Relaxed point defects in PAs3B4 (I-42m)

Each is one defect in a periodic cell, named by the atoms that it adds and removes. Nearby atoms may have rearranged, and its site needn't be the most stable one. Unless it was free, the lattice is the bulk crystal's, which may come from another functional.

B in place of one P atom (As60B81P19, charge -2), relaxed in r2SCAN:
160
Lattice="9.442 4.721 -9.4371 4.721 -9.442 -9.4371 -4.721 9.442 -9.4371" pbc="T T T"
B 8.212 5.951 -24.755
P 7.082 2.363 -23.6
P 7.083 7.078 -23.598
B 5.948 1.23 -22.446
B 10.673 1.222 -22.444
B 8.219 3.496 -22.45
B 5.946 5.948 -22.447
As 7.08 0 -21.235
As 4.715 2.355 -21.229
As 9.443 2.359 -21.236
As 7.08 4.719 -21.236
As 4.719 7.081 -21.233
B 10.589 -1.146 -20.012
B 3.575 1.135 -20.024
B 8.311 1.132 -20.023
B 5.853 3.586 -20.025
B 3.586 5.853 -20.025
B 8.306 5.855 -20.025
B 5.851 8.31 -20.021
As 11.836 -2.394 -18.886
P 4.71 -0.001 -18.874
P 9.447 -0.006 -18.875
As 2.327 2.326 -18.86
As 7.08 2.358 -18.874
P 4.715 4.715 -18.872
P 9.441 4.72 -18.874
As 7.079 7.081 -18.873
P 4.72 9.451 -18.873
B 1.032 1.031 -17.823
B 3.689 13.128 -17.821
B 10.589 -3.586 -17.725
B 3.574 -1.137 -17.725
B 8.31 -1.136 -17.724
B 5.852 1.13 -17.727
B 10.577 1.132 -17.724
B 3.575 3.572 -17.736
B 8.307 3.584 -17.724
B 1.132 5.852 -17.727
B 5.853 5.851 -17.726
B 3.588 8.31 -17.727
B 5.856 10.587 -17.724
As 11.836 -4.733 -16.548
As 4.713 -2.357 -16.518
As 9.448 -2.365 -16.518
As 2.326 0.01 -16.547
As 7.081 -0.002 -16.514
As 0.011 2.326 -16.548
As 4.715 2.357 -16.517
As 9.444 2.359 -16.513
As 2.358 4.713 -16.518
As 7.08 4.719 -16.511
As 4.72 7.082 -16.513
As 2.361 9.45 -16.518
As 7.075 9.446 -16.517
As 4.709 11.834 -16.546
B 10.681 -5.936 -15.319
B 3.495 -3.498 -15.304
B 8.218 -3.493 -15.305
B 1.229 -1.23 -15.317
B 5.944 -1.229 -15.305
B 10.667 -1.224 -15.305
B 3.481 1.215 -15.318
B 8.214 1.226 -15.302
B 1.216 3.481 -15.318
B 5.944 3.489 -15.304
B 3.493 5.943 -15.305
B 8.217 5.944 -15.299
B 1.227 8.221 -15.305
B 5.951 8.214 -15.302
B 3.504 10.681 -15.317
As 9.445 -4.724 -14.161
P 2.357 -2.359 -14.16
P 7.08 -2.361 -14.155
As -0.001 0 -14.169
As 4.715 0.002 -14.161
P 2.358 2.358 -14.162
As 0 4.716 -14.161
P 2.359 7.081 -14.155
As 4.719 9.447 -14.16
As 4.717 -4.726 -14.149
As 9.444 0.004 -14.149
P 7.083 2.362 -14.15
As 4.725 4.721 -14.149
P 7.083 7.079 -14.147
As -0.006 9.441 -14.149
B 3.506 -5.961 -12.993
B 8.218 -5.947 -13.007
B 5.949 -3.499 -13.006
B 3.495 -1.229 -13.01
B 8.213 -1.225 -13.006
B 1.223 1.223 -13.012
B 5.944 1.224 -13.007
B 10.657 1.239 -12.993
B -1.232 3.497 -13.008
B 3.493 3.49 -13.009
B 8.212 3.491 -12.994
B 1.221 5.948 -13.006
B 5.96 5.936 -12.993
B -1.239 8.225 -12.994
B 3.499 8.214 -13.006
As 4.71 -7.115 -11.763
As 2.363 -4.727 -11.793
As 7.077 -4.728 -11.792
As 4.721 -2.361 -11.796
As 2.361 0.002 -11.798
As 7.085 0.006 -11.792
As -0.002 2.361 -11.799
As 4.726 2.365 -11.792
As 9.453 2.394 -11.762
As -2.364 4.726 -11.793
As 2.36 4.721 -11.797
As 7.115 4.733 -11.764
As -0.008 7.083 -11.792
As 4.727 7.08 -11.792
As -2.394 9.429 -11.763
B 5.857 -5.868 -10.586
B 3.59 -3.59 -10.585
B 1.135 -1.134 -10.587
B 5.856 -1.133 -10.587
B 3.588 1.135 -10.588
B 8.306 1.146 -10.587
B 1.13 3.589 -10.585
B 5.867 3.586 -10.587
B -1.148 5.866 -10.575
B 3.589 5.853 -10.584
B 1.131 8.309 -10.584
B 8.41 5.754 -10.489
B -3.69 8.41 -10.488
P 4.72 -4.731 -9.436
As 2.361 -2.362 -9.436
As 7.081 -2.361 -9.436
P 4.725 0.005 -9.436
As 2.36 2.362 -9.436
As 7.114 2.394 -9.424
P -0.007 4.726 -9.437
P 4.73 4.72 -9.436
As -2.395 7.114 -9.449
As 2.359 7.081 -9.436
B 3.586 -5.868 -8.287
B 3.588 -1.132 -8.289
B 1.134 1.135 -8.287
B 5.866 1.147 -8.3
B -1.136 3.587 -8.286
B 3.589 3.589 -8.289
B 1.132 5.856 -8.286
As 2.365 -4.727 -7.081
As 4.721 -2.361 -7.077
As 2.361 0.001 -7.074
As -0.003 2.361 -7.075
As 4.727 2.363 -7.08
As 2.359 4.721 -7.076
B 3.49 -3.493 -5.865
B 1.224 -1.224 -5.862
B 3.497 1.231 -5.867
B 1.227 3.494 -5.864
P 2.357 -2.359 -4.711
As -0.001 0 -4.704
P 2.357 2.357 -4.712
B 1.23 1.228 -3.556
B 0 -0.001 -0.001
